Relaxed structures: P63/mmc MoTe2(0001) on P212121 GeF2(101)

9 cells of MoTe2(0001) on 2 of GeF2(101), with [2-1-10] along [010]; the film is strained by −1.3% and −4.3% in the plane and +2.4% along its normal. The learned potential PET-MAD placed the film on the substrate, for up to three pairs of terminations. DFT then relaxed up to 6 Å on each side of the interface, with the rest of the substrate held and the rest of the film rigid, and the same atoms of each slab alone.

The interface (80 F, 40 Ge, 36 Mo and 72 Te atoms), relaxed in r2SCAN+rVV10:
228
Lattice="-10.1806 0 0 -5.0903 -9.093 0 0 0 60.48" pbc="T T F"
Ge -10.174 -5.57 6.729
Ge -5.084 -5.57 6.729
F -10.648 -8.388 6.987
F -5.558 -8.388 6.987
F -9.705 -3.865 7.139
F -4.615 -3.865 7.139
Ge -7.561 -2.557 7.611
Ge -2.471 -2.557 7.611
F -8.797 -1.131 7.635
F -3.707 -1.131 7.635
F -8.774 -6.222 7.83
F -3.684 -6.222 7.83
F -11.32 -5.584 8.324
F -6.229 -5.584 8.324
F -6.245 -1.355 8.541
F -1.154 -1.355 8.541
Ge -10.099 -8.947 8.579
Ge -5.008 -8.947 8.579
F -12.316 -7.845 9.286
F -7.226 -7.845 9.286
F -8.053 -3.076 9.288
F -2.963 -3.076 9.288
Ge -12.696 -6.121 9.608
Ge -7.606 -6.121 9.608
Ge -10.176 -3.329 10.72
Ge -5.086 -3.329 10.72
F -10.652 -6.283 10.955
F -5.562 -6.283 10.955
F -9.749 -1.622 11.194
F -4.658 -1.622 11.194
Ge -7.654 -0.465 11.674
Ge -2.564 -0.465 11.674
F -13.905 -8.076 11.754
F -8.814 -8.076 11.754
F -8.985 -4.003 12.036
F -3.895 -4.003 12.036
F -11.53 -3.215 12.313
F -6.44 -3.215 12.313
F -11.376 -8.247 12.582
F -6.286 -8.247 12.582
Ge -10.22 -6.744 12.68
Ge -5.13 -6.744 12.68
F -12.254 -5.655 13.106
F -7.164 -5.655 13.106
F -8.107 -0.936 13.417
F -3.017 -0.936 13.417
Ge -7.596 -3.927 13.64
Ge -2.506 -3.927 13.64
Ge -10.141 -1.152 14.566
Ge -5.051 -1.152 14.566
F -10.652 -4.143 14.789
F -5.562 -4.143 14.789
F -14.799 -8.517 15.1
F -9.709 -8.517 15.1
Ge -12.765 -7.428 15.525
Ge -7.675 -7.428 15.525
F -8.831 -5.925 15.624
F -3.74 -5.925 15.624
F -8.985 -1.864 15.893
F -3.895 -1.864 15.893
F -6.44 -1.076 16.169
F -1.35 -1.076 16.169
F -11.376 -6.108 16.439
F -6.286 -6.108 16.439
Ge -10.22 -4.605 16.537
Ge -5.13 -4.605 16.537
F -7.164 -3.516 16.963
F -2.073 -3.516 16.963
F -13.198 -7.89 17.273
F -8.107 -7.89 17.273
Ge -7.596 -1.788 17.496
Ge -2.506 -1.788 17.496
Ge -10.141 -8.106 18.423
Ge -5.051 -8.106 18.423
F -10.653 -2.004 18.646
F -5.562 -2.004 18.646
F -9.709 -6.378 18.957
F -4.619 -6.378 18.957
Ge -12.765 -5.289 19.382
Ge -7.675 -5.289 19.382
F -8.831 -3.786 19.481
F -3.74 -3.786 19.481
F -14.076 -8.818 19.75
F -8.985 -8.818 19.75
F -11.512 -8.03 20.063
F -6.436 -8.03 20.061
F -11.368 -3.971 20.309
F -6.276 -3.975 20.302
Ge -10.217 -2.48 20.391
Ge -5.127 -2.479 20.397
F -7.173 -1.361 20.814
F -2.082 -1.361 20.816
F -13.21 -5.755 21.108
F -8.134 -5.748 21.109
Ge -12.694 -8.755 21.349
Ge -7.61 -8.755 21.349
Ge -5.056 -5.894 22.334
Ge -10.147 -5.921 22.364
F -10.617 -9.075 22.684
F -5.543 -9.032 22.72
F -4.609 -4.197 22.745
F -9.722 -4.231 22.804
Ge -7.542 -3.073 23.496
Ge -2.458 -3.099 23.49
F -8.778 -1.602 23.535
F -8.813 -6.598 23.602
F -3.738 -6.553 23.601
F -3.688 -1.615 23.576
F -6.253 -5.772 24.086
F -11.348 -5.885 24.163
Ge -10.125 -0.377 24.427
Ge -5.051 -0.365 24.415
F -6.23 -1.831 24.506
F -1.15 -1.82 24.471
F -12.272 -8.273 24.72
F -7.086 -8.143 24.852
F -8.084 -3.652 25.092
F -2.974 -3.709 25.078
Ge -12.755 -6.582 25.205
Ge -7.637 -6.441 25.191
Te -11.524 -7.763 28.343
Te -4.746 -7.757 28.319
Te -9.841 -4.731 28.318
Te -6.434 -4.724 28.33
Te -8.139 -1.699 28.321
Te -4.744 -1.709 28.329
Te -1.353 -1.704 28.328
Te -8.146 -7.786 28.374
Te -3.05 -4.714 28.354
Mo -13.232 -6.738 30.159
Mo -9.839 -6.726 30.171
Mo -6.434 -6.734 30.163
Mo -11.52 -3.704 30.17
Mo -8.143 -3.712 30.153
Mo -4.752 -3.7 30.176
Mo -9.837 -0.67 30.157
Mo -6.438 -0.682 30.163
Mo -3.05 -0.7 30.177
Te -11.536 -7.763 31.993
Te -8.137 -7.765 31.993
Te -4.743 -7.761 31.994
Te -9.83 -4.729 32.004
Te -6.449 -4.733 31.998
Te -3.046 -4.733 31.996
Te -8.142 -1.703 31.985
Te -4.752 -1.702 32.012
Te -1.342 -1.701 32.003
Te -13.237 -6.731 35.53
Te -9.843 -6.731 35.53
Te -6.449 -6.731 35.53
Te -11.54 -3.7 35.53
Te -8.146 -3.7 35.53
Te -4.753 -3.7 35.53
Te -9.843 -0.668 35.53
Te -6.449 -0.668 35.53
Te -3.056 -0.668 35.53
Mo -11.54 -7.755 37.364
Mo -8.146 -7.755 37.364
Mo -4.753 -7.755 37.364
Mo -9.843 -4.724 37.364
Mo -6.45 -4.724 37.364
Mo -3.056 -4.724 37.364
Mo -8.146 -1.693 37.364
Mo -4.753 -1.693 37.364
Mo -1.359 -1.693 37.364
Te -13.238 -6.73 39.199
Te -9.844 -6.73 39.199
Te -6.451 -6.73 39.199
Te -11.541 -3.699 39.199
Te -8.147 -3.699 39.199
Te -4.754 -3.699 39.199
Te -9.844 -0.668 39.199
Te -6.451 -0.668 39.199
Te -3.057 -0.668 39.199
Te -11.539 -7.755 42.817
Te -8.145 -7.755 42.817
Te -4.752 -7.755 42.817
Te -9.842 -4.724 42.817
Te -6.449 -4.724 42.817
Te -3.055 -4.724 42.817
Te -8.145 -1.693 42.817
Te -4.752 -1.693 42.817
Te -1.358 -1.693 42.817
Mo -13.235 -6.73 44.65
Mo -9.842 -6.73 44.65
Mo -6.448 -6.73 44.65
Mo -11.539 -3.699 44.65
Mo -8.145 -3.699 44.65
Mo -4.752 -3.699 44.65
Mo -9.842 -0.668 44.65
Mo -6.448 -0.668 44.65
Mo -3.055 -0.668 44.65
Te -11.537 -7.754 46.484
Te -8.143 -7.754 46.484
Te -4.75 -7.754 46.484
Te -9.84 -4.723 46.484
Te -6.447 -4.723 46.484
Te -3.053 -4.723 46.484
Te -8.143 -1.692 46.484
Te -4.75 -1.692 46.484
Te -1.356 -1.692 46.484
Te -13.224 -6.713 50.014
Te -9.831 -6.713 50.014
Te -6.437 -6.713 50.014
Te -11.528 -3.682 50.014
Te -8.134 -3.682 50.014
Te -4.74 -3.682 50.014
Te -9.831 -0.651 50.014
Te -6.437 -0.651 50.014
Te -3.044 -0.651 50.014
Mo -11.529 -7.736 51.847
Mo -8.135 -7.736 51.847
Mo -4.742 -7.736 51.847
Mo -9.832 -4.705 51.847
Mo -6.438 -4.705 51.847
Mo -3.045 -4.705 51.847
Mo -8.135 -1.674 51.847
Mo -4.742 -1.674 51.847
Mo -1.348 -1.674 51.847
Te -13.224 -6.713 53.674
Te -9.831 -6.713 53.674
Te -6.437 -6.713 53.674
Te -11.527 -3.682 53.674
Te -8.134 -3.682 53.674
Te -4.74 -3.682 53.674
Te -9.831 -0.651 53.674
Te -6.437 -0.651 53.674
Te -3.043 -0.651 53.674

The strained slab of P63/mmc MoTe2(0001) alone (36 Mo and 72 Te atoms), relaxed in r2SCAN+rVV10:
108
Lattice="-10.1806 0 0 -5.0903 -9.093 0 0 0 38.4" pbc="T T F"
Te -11.546 -7.796 6.537
Te -8.153 -7.796 6.537
Te -4.758 -7.795 6.538
Te -9.85 -4.765 6.537
Te -6.457 -4.764 6.538
Te -3.063 -4.764 6.537
Te -8.152 -1.734 6.536
Te -4.76 -1.734 6.538
Te -1.367 -1.735 6.537
Mo -13.245 -6.772 8.363
Mo -9.853 -6.772 8.363
Mo -6.46 -6.771 8.363
Mo -11.55 -3.741 8.363
Mo -8.156 -3.741 8.363
Mo -4.762 -3.742 8.364
Mo -9.853 -0.712 8.363
Mo -6.46 -0.71 8.364
Mo -3.066 -0.71 8.364
Te -11.55 -7.797 10.195
Te -8.156 -7.795 10.196
Te -4.762 -7.797 10.194
Te -9.852 -4.766 10.195
Te -6.459 -4.766 10.196
Te -3.065 -4.767 10.198
Te -8.155 -1.736 10.197
Te -4.762 -1.735 10.195
Te -1.369 -1.735 10.195
Te -13.238 -6.733 13.72
Te -9.844 -6.733 13.72
Te -6.451 -6.733 13.72
Te -11.541 -3.702 13.72
Te -8.148 -3.702 13.72
Te -4.754 -3.702 13.72
Te -9.844 -0.671 13.72
Te -6.451 -0.671 13.72
Te -3.057 -0.671 13.72
Mo -11.541 -7.757 15.554
Mo -8.148 -7.757 15.554
Mo -4.754 -7.757 15.554
Mo -9.845 -4.726 15.554
Mo -6.451 -4.726 15.554
Mo -3.057 -4.726 15.554
Mo -8.148 -1.695 15.554
Mo -4.754 -1.695 15.554
Mo -1.361 -1.695 15.554
Te -13.239 -6.732 17.389
Te -9.845 -6.732 17.389
Te -6.452 -6.732 17.389
Te -11.542 -3.701 17.389
Te -8.149 -3.701 17.389
Te -4.755 -3.701 17.389
Te -9.845 -0.67 17.389
Te -6.452 -0.67 17.389
Te -3.058 -0.67 17.389
Te -11.54 -7.757 21.007
Te -8.146 -7.757 21.007
Te -4.753 -7.757 21.007
Te -9.843 -4.726 21.007
Te -6.45 -4.726 21.007
Te -3.056 -4.726 21.007
Te -8.146 -1.695 21.007
Te -4.753 -1.695 21.007
Te -1.359 -1.695 21.007
Mo -13.237 -6.732 22.84
Mo -9.843 -6.732 22.84
Mo -6.449 -6.732 22.84
Mo -11.54 -3.701 22.84
Mo -8.146 -3.701 22.84
Mo -4.753 -3.701 22.84
Mo -9.843 -0.67 22.84
Mo -6.449 -0.67 22.84
Mo -3.056 -0.67 22.84
Te -11.538 -7.757 24.673
Te -8.145 -7.757 24.673
Te -4.751 -7.757 24.673
Te -9.841 -4.726 24.673
Te -6.448 -4.726 24.673
Te -3.054 -4.726 24.673
Te -8.145 -1.695 24.673
Te -4.751 -1.695 24.673
Te -1.358 -1.695 24.673
Te -13.226 -6.715 28.204
Te -9.832 -6.715 28.204
Te -6.439 -6.715 28.204
Te -11.529 -3.684 28.204
Te -8.135 -3.684 28.204
Te -4.742 -3.684 28.204
Te -9.832 -0.653 28.204
Te -6.439 -0.653 28.204
Te -3.045 -0.653 28.204
Mo -11.53 -7.738 30.037
Mo -8.136 -7.738 30.037
Mo -4.743 -7.738 30.037
Mo -9.833 -4.707 30.037
Mo -6.44 -4.707 30.037
Mo -3.046 -4.707 30.037
Mo -8.136 -1.676 30.037
Mo -4.743 -1.676 30.037
Mo -1.349 -1.676 30.037
Te -13.225 -6.715 31.864
Te -9.832 -6.715 31.864
Te -6.438 -6.715 31.864
Te -11.528 -3.684 31.864
Te -8.135 -3.684 31.864
Te -4.741 -3.684 31.864
Te -9.832 -0.653 31.864
Te -6.438 -0.653 31.864
Te -3.045 -0.653 31.864
